Relaxed structures: amorphous Ti0.5Zr0.5O1.45N0.36 on 4H-SiC

The learned potential PET-MAD made the insulator by melting and quenching. DFT then relaxed each cell, the stacks only partly.

A periodic stack with two interfaces, and hydrogen caps where the channel is cut (C120H24N14O59Si120Ti17Zr17), relaxed in r2SCAN:
371
Lattice="9.2284 5.328 0 -9.2284 5.328 0 0 0 42.9404" pbc="T T T"
Si -1.52 2.713 0.012
Si 0.035 5.328 0.019
Si -1.479 8.021 0.03
Si 3.118 5.402 0.078
Si 1.567 8.021 0.059
C -3.047 1.808 0.621
C 0.053 1.86 0.585
C -7.647 4.497 0.578
C -4.567 4.48 0.595
C -1.522 4.476 0.634
C 1.59 4.484 0.641
C 4.66 4.478 0.622
C 7.768 4.499 0.552
C -6.092 7.134 0.607
C -3.036 7.136 0.625
C 0.035 7.112 0.641
C 3.127 7.163 0.659
Si -3.075 1.781 2.508
Si 0.01 1.79 2.492
Si -4.606 4.444 2.501
Si -1.539 4.445 2.518
Si 1.544 4.444 2.522
Si 4.624 4.444 2.515
Si -7.685 4.455 2.492
Si 7.71 4.455 2.483
Si -6.141 7.106 2.504
Si -3.073 7.104 2.514
Si 0.005 7.1 2.521
Si 3.09 7.115 2.528
C -1.538 0.888 3.142
C 1.538 0.888 3.142
C -6.152 3.552 3.142
C -3.076 3.552 3.142
C 0 3.552 3.142
C 3.076 3.552 3.142
C 6.152 3.552 3.142
C -4.614 6.216 3.142
C -1.538 6.216 3.142
C 1.538 6.216 3.142
C 4.614 6.216 3.142
C 0 8.88 3.142
Si -1.538 0.888 5.036
Si 1.538 0.888 5.036
Si -6.152 3.552 5.036
Si -3.076 3.552 5.036
Si 0 3.552 5.036
Si 3.076 3.552 5.036
Si 6.152 3.552 5.036
Si -4.614 6.216 5.036
Si -1.538 6.216 5.036
Si 1.538 6.216 5.036
Si 4.614 6.216 5.036
Si 0 8.88 5.036
C -3.076 1.776 5.666
C 0 1.776 5.666
C 3.076 1.776 5.666
C -7.69 4.44 5.666
C -4.614 4.44 5.666
C -1.538 4.44 5.666
C 1.538 4.44 5.666
C 4.614 4.44 5.666
C 7.69 4.44 5.666
C -3.076 7.104 5.666
C 0 7.104 5.666
C 3.076 7.104 5.666
Si -3.076 1.776 7.554
Si 0 1.776 7.554
Si 3.076 1.776 7.554
Si -7.69 4.44 7.554
Si -4.614 4.44 7.554
Si -1.538 4.44 7.554
Si 1.538 4.44 7.554
Si 4.614 4.44 7.554
Si 7.69 4.44 7.554
Si -3.076 7.104 7.554
Si 0 7.104 7.554
Si 3.076 7.104 7.554
C 0 0 8.178
C -4.614 2.664 8.178
C -1.538 2.664 8.178
C 1.538 2.664 8.178
C 4.614 2.664 8.178
C -6.152 5.328 8.178
C -3.076 5.328 8.178
C 0 5.328 8.178
C 3.076 5.328 8.178
C 6.152 5.328 8.178
C -1.538 7.992 8.178
C 1.538 7.992 8.178
Si 0 0 10.071
Si -4.614 2.664 10.071
Si -1.538 2.664 10.071
Si 1.538 2.664 10.071
Si 4.614 2.664 10.071
Si -6.152 5.328 10.071
Si -3.076 5.328 10.071
Si 0 5.328 10.071
Si 3.076 5.328 10.071
Si 6.152 5.328 10.071
Si -1.538 7.992 10.071
Si 1.538 7.992 10.071
C -3.076 1.776 10.702
C 0 1.776 10.702
C 3.076 1.776 10.702
C -7.69 4.44 10.702
C -4.614 4.44 10.702
C -1.538 4.44 10.702
C 1.538 4.44 10.702
C 4.614 4.44 10.702
C 7.69 4.44 10.702
C -3.076 7.104 10.702
C 0 7.104 10.702
C 3.076 7.104 10.702
H -3.076 1.776 11.772
H 0 1.776 11.772
H 3.076 1.776 11.772
H -7.69 4.44 11.772
H -4.614 4.44 11.772
H -1.538 4.44 11.772
H 1.538 4.44 11.772
H 4.614 4.44 11.772
H 7.69 4.44 11.772
H -3.076 7.104 11.772
H 0 7.104 11.772
H 3.076 7.104 11.772
H -3.076 1.776 15.632
H 0 1.776 15.632
H 3.076 1.776 15.632
H -7.69 4.44 15.632
H -4.614 4.44 15.632
H -1.538 4.44 15.632
H 1.538 4.44 15.632
H 4.614 4.44 15.632
H 7.69 4.44 15.632
H -3.076 7.104 15.632
H 0 7.104 15.632
H 3.076 7.104 15.632
C -3.076 1.776 16.702
C 0 1.776 16.702
C 3.076 1.776 16.702
C -7.69 4.44 16.702
C -4.614 4.44 16.702
C -1.538 4.44 16.702
C 1.538 4.44 16.702
C 4.614 4.44 16.702
C 7.69 4.44 16.702
C -3.076 7.104 16.702
C 0 7.104 16.702
C 3.076 7.104 16.702
Si 0 0 17.333
Si -4.614 2.664 17.333
Si -1.538 2.664 17.333
Si 1.538 2.664 17.333
Si 4.614 2.664 17.333
Si -6.152 5.328 17.333
Si -3.076 5.328 17.333
Si 0 5.328 17.333
Si 3.076 5.328 17.333
Si 6.152 5.328 17.333
Si -1.538 7.992 17.333
Si 1.538 7.992 17.333
C 0 0 19.227
C -4.614 2.664 19.227
C -1.538 2.664 19.227
C 1.538 2.664 19.227
C 4.614 2.664 19.227
C -6.152 5.328 19.227
C -3.076 5.328 19.227
C 0 5.328 19.227
C 3.076 5.328 19.227
C 6.152 5.328 19.227
C -1.538 7.992 19.227
C 1.538 7.992 19.227
Si -3.076 1.776 19.85
Si 0 1.776 19.85
Si 3.076 1.776 19.85
Si -7.69 4.44 19.85
Si -4.614 4.44 19.85
Si -1.538 4.44 19.85
Si 1.538 4.44 19.85
Si 4.614 4.44 19.85
Si 7.69 4.44 19.85
Si -3.076 7.104 19.85
Si 0 7.104 19.85
Si 3.076 7.104 19.85
C -3.076 1.776 21.738
C 0 1.776 21.738
C 3.076 1.776 21.738
C -7.69 4.44 21.738
C -4.614 4.44 21.738
C -1.538 4.44 21.738
C 1.538 4.44 21.738
C 4.614 4.44 21.738
C 7.69 4.44 21.738
C -3.076 7.104 21.738
C 0 7.104 21.738
C 3.076 7.104 21.738
Si -1.538 0.888 22.369
Si 1.538 0.888 22.369
Si -6.152 3.552 22.369
Si -3.076 3.552 22.369
Si 0 3.552 22.369
Si 3.076 3.552 22.369
Si 6.152 3.552 22.369
Si -4.614 6.216 22.369
Si -1.538 6.216 22.369
Si 1.538 6.216 22.369
Si 4.614 6.216 22.369
Si 0 8.88 22.369
C -1.538 0.888 24.262
C 1.538 0.888 24.262
C -6.152 3.552 24.262
C -3.076 3.552 24.262
C 0 3.552 24.262
C 3.076 3.552 24.262
C 6.152 3.552 24.262
C -4.614 6.216 24.262
C -1.538 6.216 24.262
C 1.538 6.216 24.262
C 4.614 6.216 24.262
C 0 8.88 24.262
Si -0.006 1.768 24.91
Si 3.07 1.778 24.902
Si -4.616 4.424 24.873
Si -1.546 4.428 24.882
Si 1.533 4.429 24.888
Si 4.605 4.429 24.89
Si -3.09 7.097 24.904
Si -0.009 7.096 24.902
Si 3.061 7.102 24.912
Si 6.152 7.096 24.898
Si -1.541 9.762 24.9
Si 1.531 9.76 24.891
C -0.042 1.732 26.824
C -4.642 4.369 26.754
C -1.584 4.388 26.753
C 1.494 4.392 26.773
C 4.566 4.395 26.754
C -6.189 7.074 26.797
C -3.142 7.058 26.82
C -0.059 7.056 26.802
C 3.007 7.077 26.833
C 6.128 7.059 26.795
C -1.566 9.728 26.809
C 1.507 9.732 26.768
Si -6.162 5.273 27.336
Si -1.576 2.625 27.442
Si 1.491 2.626 27.447
Si -3.131 5.249 27.372
Si -0.049 5.255 27.374
Si 3.019 5.274 27.396
Si 6.095 5.266 27.409
Si 4.576 7.922 27.382
Si -1.607 7.951 27.391
Si -0.022 10.6 27.431
Si 4.548 2.643 27.478
Si 1.442 7.976 27.485
O -3.146 5.108 29.029
O -0.166 5.122 29.008
O -6.072 5.241 28.964
O -1.569 2.687 29.107
O 4.485 2.714 29.137
N 3.004 5.19 29.124
N 5.914 5.182 29.106
O 4.639 7.783 29.053
O -1.738 7.921 29.072
O 1.166 8.083 29.088
O 0.086 10.526 29.094
N 1.462 2.613 29.205
Ti 4.625 5.978 29.993
Zr -7.456 5.944 30.12
Ti 2.704 3.77 30.226
Zr -1.572 6.071 30.164
Ti -0.3 3.259 30.468
Zr -3.563 3.561 30.543
Ti -3.264 8.644 30.498
Ti 0.01 8.81 30.476
N -1.723 9.516 31.212
N -1.736 4.335 31.309
O 1.174 4.281 31.279
O 4.395 4.412 31.251
O -0.193 7.046 31.341
O -0.309 1.669 31.504
O 5.7 6.907 31.454
N -3.032 6.986 31.462
O -5.133 4.066 31.56
N 1.223 9.774 31.56
O 2.369 1.653 31.741
N 2.716 6.898 31.833
Zr 7.367 5.813 32.379
Ti 2.695 8.627 32.511
Zr 1.039 5.91 32.744
Ti 1.271 0.895 32.987
Ti -2.394 6.066 33.027
Zr 4.089 5.952 33.078
O 5.824 4.926 33.637
O 8.826 5.203 33.728
O 0.985 7.759 33.741
O -0.744 4.998 33.778
O 0.782 2.47 33.935
N 2.554 4.967 33.93
O -6.716 5.14 33.908
O 4.083 7.874 33.875
O -2.264 2.347 33.995
O -3.722 5.242 33.951
O -2.109 7.62 34.01
O 3.825 2.249 34.231
Ti -0.897 3.299 34.609
Zr -0.399 8.752 34.779
Zr 5.453 3.326 34.909
Ti -5.281 5.831 34.891
Ti -3.927 2.919 35.241
Zr 2.138 3.466 35.376
O -2.212 3.727 36.147
O -5.011 4.232 36.093
O -2.196 9.351 36.099
O 0.048 2.721 36.226
O 5.128 6.77 36.169
O -3.749 6.852 36.191
O -0.939 6.585 36.345
O 0.617 9.335 36.319
N 4.025 3.791 36.455
O -6.328 6.476 36.474
O 1.567 4.974 36.551
O 2.447 7.386 36.712
Zr 3.517 5.792 37.125
Zr -2.478 5.514 37.16
Zr -6.947 4.118 37.402
Ti -5.128 7.365 37.584
Ti -1.099 2.44 37.696
Zr 0.572 6.545 37.677
Ti 6.911 4.323 37.882
O 7.395 6.115 38.296
O -1.328 8.428 38.587
O -7.598 5.571 38.722
N -4.056 6.042 38.728
O -2.456 3.375 38.809
O 5.439 3.466 38.809
O 1.308 8.102 38.76
O 2.891 2.585 38.932
O -5.502 3.591 38.914
O 2.201 5.585 38.906
N -1.178 5.737 38.858
O 4.58 6.016 39.018
N 0.051 2.816 39.08
Ti 1.268 1.483 39.927
Zr -2.559 7.273 39.862
Zr 3.692 4.057 40.015
Ti -0.935 4.202 40.008
Zr 6.108 7.035 40.039
Zr 2.781 7.323 40
Ti -4.653 4.746 40.092
N -4.568 2.785 41.126
O 0.32 0.455 41.215
O -5.941 5.425 41.228
O -3.039 5.4 41.215
O -1.675 2.773 41.296
O 1.911 2.814 41.281
O 4.79 2.807 41.272
O -0.024 5.085 41.34
O 6.198 5.471 41.278
O 3.148 5.5 41.37
O -1.514 7.926 41.359
O 1.592 7.948 41.396
Si 0.095 0.116 42.822
Si -4.574 2.713 42.884
Si 1.636 2.735 42.912
Si 4.681 2.708 42.935
Si -6.089 5.37 42.904
Si -3.03 5.372 42.917
Si 6.206 5.368 42.924

A periodic stack with two interfaces, and hydrogen caps where the channel is cut (C120H24N14O59Si120Ti17Zr17), relaxed in r2SCAN:
371
Lattice="9.2284 5.328 0 -9.2284 5.328 0 0 0 43.1718" pbc="T T T"
Si -1.58 2.633 0.013
Si 1.5 2.644 0.001
Si -6.194 5.303 0.015
Si 6.107 5.308 0.038
Si 1.49 7.948 0.011
Si -1.583 7.954 -0.001
Si 4.581 7.985 0.016
C -0.031 1.743 0.588
C -4.635 4.432 0.622
C -1.562 4.423 0.614
C 1.487 4.422 0.627
C 4.557 4.424 0.594
C -6.192 7.079 0.627
C -3.134 7.079 0.583
C -0.039 7.086 0.638
C 3.047 7.069 0.59
C 6.107 7.085 0.639
C -1.575 9.741 0.64
C 1.498 9.735 0.618
Si -0.003 1.769 2.5
Si -4.613 4.441 2.511
Si -1.54 4.438 2.506
Si 1.529 4.438 2.51
Si 4.601 4.437 2.501
Si -6.157 7.099 2.51
Si -3.089 7.098 2.497
Si -0.006 7.103 2.518
Si 3.074 7.093 2.502
Si 6.143 7.101 2.52
Si -1.541 9.761 2.517
Si 1.528 9.761 2.509
C -1.538 0.888 3.142
C 1.538 0.888 3.142
C -6.152 3.552 3.142
C -3.076 3.552 3.142
C 0 3.552 3.142
C 3.076 3.552 3.142
C 6.152 3.552 3.142
C -4.614 6.216 3.142
C -1.538 6.216 3.142
C 1.538 6.216 3.142
C 4.614 6.216 3.142
C 0 8.88 3.142
Si -1.538 0.888 5.036
Si 1.538 0.888 5.036
Si -6.152 3.552 5.036
Si -3.076 3.552 5.036
Si 0 3.552 5.036
Si 3.076 3.552 5.036
Si 6.152 3.552 5.036
Si -4.614 6.216 5.036
Si -1.538 6.216 5.036
Si 1.538 6.216 5.036
Si 4.614 6.216 5.036
Si 0 8.88 5.036
C -3.076 1.776 5.666
C 0 1.776 5.666
C 3.076 1.776 5.666
C -7.69 4.44 5.666
C -4.614 4.44 5.666
C -1.538 4.44 5.666
C 1.538 4.44 5.666
C 4.614 4.44 5.666
C 7.69 4.44 5.666
C -3.076 7.104 5.666
C 0 7.104 5.666
C 3.076 7.104 5.666
Si -3.076 1.776 7.554
Si 0 1.776 7.554
Si 3.076 1.776 7.554
Si -7.69 4.44 7.554
Si -4.614 4.44 7.554
Si -1.538 4.44 7.554
Si 1.538 4.44 7.554
Si 4.614 4.44 7.554
Si 7.69 4.44 7.554
Si -3.076 7.104 7.554
Si 0 7.104 7.554
Si 3.076 7.104 7.554
C 0 0 8.178
C -4.614 2.664 8.178
C -1.538 2.664 8.178
C 1.538 2.664 8.178
C 4.614 2.664 8.178
C -6.152 5.328 8.178
C -3.076 5.328 8.178
C 0 5.328 8.178
C 3.076 5.328 8.178
C 6.152 5.328 8.178
C -1.538 7.992 8.178
C 1.538 7.992 8.178
Si 0 0 10.071
Si -4.614 2.664 10.071
Si -1.538 2.664 10.071
Si 1.538 2.664 10.071
Si 4.614 2.664 10.071
Si -6.152 5.328 10.071
Si -3.076 5.328 10.071
Si 0 5.328 10.071
Si 3.076 5.328 10.071
Si 6.152 5.328 10.071
Si -1.538 7.992 10.071
Si 1.538 7.992 10.071
C -3.076 1.776 10.702
C 0 1.776 10.702
C 3.076 1.776 10.702
C -7.69 4.44 10.702
C -4.614 4.44 10.702
C -1.538 4.44 10.702
C 1.538 4.44 10.702
C 4.614 4.44 10.702
C 7.69 4.44 10.702
C -3.076 7.104 10.702
C 0 7.104 10.702
C 3.076 7.104 10.702
H -3.076 1.776 11.772
H 0 1.776 11.772
H 3.076 1.776 11.772
H -7.69 4.44 11.772
H -4.614 4.44 11.772
H -1.538 4.44 11.772
H 1.538 4.44 11.772
H 4.614 4.44 11.772
H 7.69 4.44 11.772
H -3.076 7.104 11.772
H 0 7.104 11.772
H 3.076 7.104 11.772
H -3.076 1.776 15.632
H 0 1.776 15.632
H 3.076 1.776 15.632
H -7.69 4.44 15.632
H -4.614 4.44 15.632
H -1.538 4.44 15.632
H 1.538 4.44 15.632
H 4.614 4.44 15.632
H 7.69 4.44 15.632
H -3.076 7.104 15.632
H 0 7.104 15.632
H 3.076 7.104 15.632
C -3.076 1.776 16.702
C 0 1.776 16.702
C 3.076 1.776 16.702
C -7.69 4.44 16.702
C -4.614 4.44 16.702
C -1.538 4.44 16.702
C 1.538 4.44 16.702
C 4.614 4.44 16.702
C 7.69 4.44 16.702
C -3.076 7.104 16.702
C 0 7.104 16.702
C 3.076 7.104 16.702
Si 0 0 17.333
Si -4.614 2.664 17.333
Si -1.538 2.664 17.333
Si 1.538 2.664 17.333
Si 4.614 2.664 17.333
Si -6.152 5.328 17.333
Si -3.076 5.328 17.333
Si 0 5.328 17.333
Si 3.076 5.328 17.333
Si 6.152 5.328 17.333
Si -1.538 7.992 17.333
Si 1.538 7.992 17.333
C 0 0 19.227
C -4.614 2.664 19.227
C -1.538 2.664 19.227
C 1.538 2.664 19.227
C 4.614 2.664 19.227
C -6.152 5.328 19.227
C -3.076 5.328 19.227
C 0 5.328 19.227
C 3.076 5.328 19.227
C 6.152 5.328 19.227
C -1.538 7.992 19.227
C 1.538 7.992 19.227
Si -3.076 1.776 19.85
Si 0 1.776 19.85
Si 3.076 1.776 19.85
Si -7.69 4.44 19.85
Si -4.614 4.44 19.85
Si -1.538 4.44 19.85
Si 1.538 4.44 19.85
Si 4.614 4.44 19.85
Si 7.69 4.44 19.85
Si -3.076 7.104 19.85
Si 0 7.104 19.85
Si 3.076 7.104 19.85
C -3.076 1.776 21.738
C 0 1.776 21.738
C 3.076 1.776 21.738
C -7.69 4.44 21.738
C -4.614 4.44 21.738
C -1.538 4.44 21.738
C 1.538 4.44 21.738
C 4.614 4.44 21.738
C 7.69 4.44 21.738
C -3.076 7.104 21.738
C 0 7.104 21.738
C 3.076 7.104 21.738
Si -1.538 0.888 22.369
Si 1.538 0.888 22.369
Si -6.152 3.552 22.369
Si -3.076 3.552 22.369
Si 0 3.552 22.369
Si 3.076 3.552 22.369
Si 6.152 3.552 22.369
Si -4.614 6.216 22.369
Si -1.538 6.216 22.369
Si 1.538 6.216 22.369
Si 4.614 6.216 22.369
Si 0 8.88 22.369
C -1.538 0.888 24.262
C 1.538 0.888 24.262
C -6.152 3.552 24.262
C -3.076 3.552 24.262
C 0 3.552 24.262
C 3.076 3.552 24.262
C 6.152 3.552 24.262
C -4.614 6.216 24.262
C -1.538 6.216 24.262
C 1.538 6.216 24.262
C 4.614 6.216 24.262
C 0 8.88 24.262
Si -3.074 1.777 24.892
Si 0.007 1.778 24.88
Si -7.684 4.444 24.88
Si -4.605 4.439 24.887
Si -1.533 4.439 24.898
Si 1.547 4.445 24.889
Si 4.621 4.443 24.896
Si -6.141 7.106 24.895
Si -3.066 7.106 24.905
Si 0.003 7.107 24.895
Si 3.081 7.11 24.903
Si -1.533 9.77 24.915
C -3.052 1.793 26.788
C 0.044 1.801 26.753
C -1.5 4.443 26.791
C -7.642 4.464 26.75
C -4.567 4.453 26.779
C 1.589 4.465 26.782
C 4.649 4.467 26.792
C 7.728 4.465 26.836
C -6.101 7.123 26.798
C -3.031 7.124 26.801
C 0.037 7.121 26.772
C 3.11 7.137 26.822
Si -4.567 2.695 27.418
Si -1.494 2.662 27.398
Si 1.579 2.686 27.358
Si -6.1 5.333 27.368
Si -3.024 5.348 27.417
Si 0.041 5.348 27.411
Si -9.149 5.367 27.405
Si 3.123 5.36 27.405
Si 6.178 5.362 27.421
Si -4.554 8.022 27.438
Si 1.556 8.033 27.407
Si -1.478 7.994 27.464
O -1.47 2.454 29.022
O 1.633 2.711 29.014
O -6.002 5.317 29.023
O 1.449 8.184 29.03
O -4.526 2.756 29.103
O 4.807 2.821 29.068
N 0.068 5.323 29.111
N -9.023 5.431 29.136
O 3.16 5.412 29.085
O 6.132 5.421 29.117
N -3.002 5.319 29.154
N -1.394 7.993 29.21
Ti -4.273 4.486 30.14
Ti 0.125 8.945 30.122
Ti -1.197 1.009 30.167
Zr 1.543 4.46 30.287
Zr -3.039 8.9 30.35
Zr -7.157 6.404 30.408
Zr -1.313 5.966 30.46
Zr 4.392 6.395 30.582
O 7.868 4.626 31.073
O 0.083 1.757 31.324
O -5.204 5.935 31.26
O -2.705 1.688 31.449
O 2.576 2.934 31.393
O 0.253 7.487 31.43
N -7.752 4.715 31.56
O 2.633 5.686 31.613
O -2.64 7.309 31.615
O 3.836 8.118 31.628
N -3.086 4.512 31.741
N -0.075 4.635 31.739
N 5.136 4.796 31.78
Zr -1.445 3.084 32.479
Ti -3.919 6.318 32.451
Zr 1.777 8.214 32.563
Zr 3.496 4.002 32.879
Ti 0.682 0.397 33.093
Ti -4.408 3.564 33.17
Zr 6.264 5.803 33.409
Ti 0.523 5.139 33.503
O -4.765 7.648 33.526
O -0.952 1.283 33.56
O 0.548 9.362 33.891
N -3.125 2.668 34.03
O 1.763 4.015 34.002
O -7.153 6.372 33.958
O -1.075 4.44 34.14
O -4.072 5.254 34.066
O 1.421 6.685 34.094
O 3.251 8.46 34.147
O 4.17 5.77 34.222
O 6.978 4.338 34.391
Ti 3.013 6.796 35.24
Zr -5.456 6.441 35.276
Zr -0.67 9.228 35.598
Zr -2.519 4.16 35.653
O 0.666 7.773 36.417
N 4.152 2.67 36.511
O -4.217 5.047 36.524
O -6.749 5.531 36.594
N -1.887 7.905 36.62
O -0.906 5.071 36.747
O 2.851 5.581 36.695
O 3.759 7.881 36.721
N -2.04 2.692 36.947
O 8.72 5.432 36.878
O 0.873 2.724 37.02
O 5.725 5.367 37.031
Ti -0.561 6.854 37.331
Zr 2.621 3.673 37.403
Ti -5.607 4.201 37.468
Ti 7.116 6.262 37.814
Zr -3.465 8.592 37.808
Ti -0.673 3.482 37.973
Zr 1.103 0.871 38.098
Ti 4.16 6.104 38.267
O -7.275 4.43 38.76
O -0.608 1.779 38.919
N 4.054 4.368 38.878
O 2.523 2.091 39.007
O 7.258 4.509 38.981
O -4.739 4.008 39.1
O 5.753 6.904 39.073
O -2.941 7.068 39.093
O 1.341 4.491 39.178
O -0.163 6.785 39.222
O -1.677 4.44 39.296
O 2.798 6.932 39.349
Zr -3.015 3.252 40.234
Ti 1.335 5.954 40.211
Ti -1.824 6.379 40.29
Ti 2.936 3.287 40.441
Zr 2.851 8.932 40.372
Ti 7.549 4.383 40.76
N -1.668 7.929 41.441
O 1.593 2.699 41.54
O 4.322 2.727 41.492
O -4.667 2.795 41.528
O 2.781 5.147 41.459
O -2.981 5.242 41.47
O -0.046 5.483 41.513
O 1.548 7.831 41.528
O -0.158 10.481 41.5
O -1.738 2.617 41.573
O -6.255 5.168 41.564
O 6.171 5.25 41.571
Si 4.544 2.647 43.135
Si -3.097 5.299 43.139
Si 3.001 5.283 43.119
Si -0.039 10.614 43.147
Si -0.038 5.322 43.162
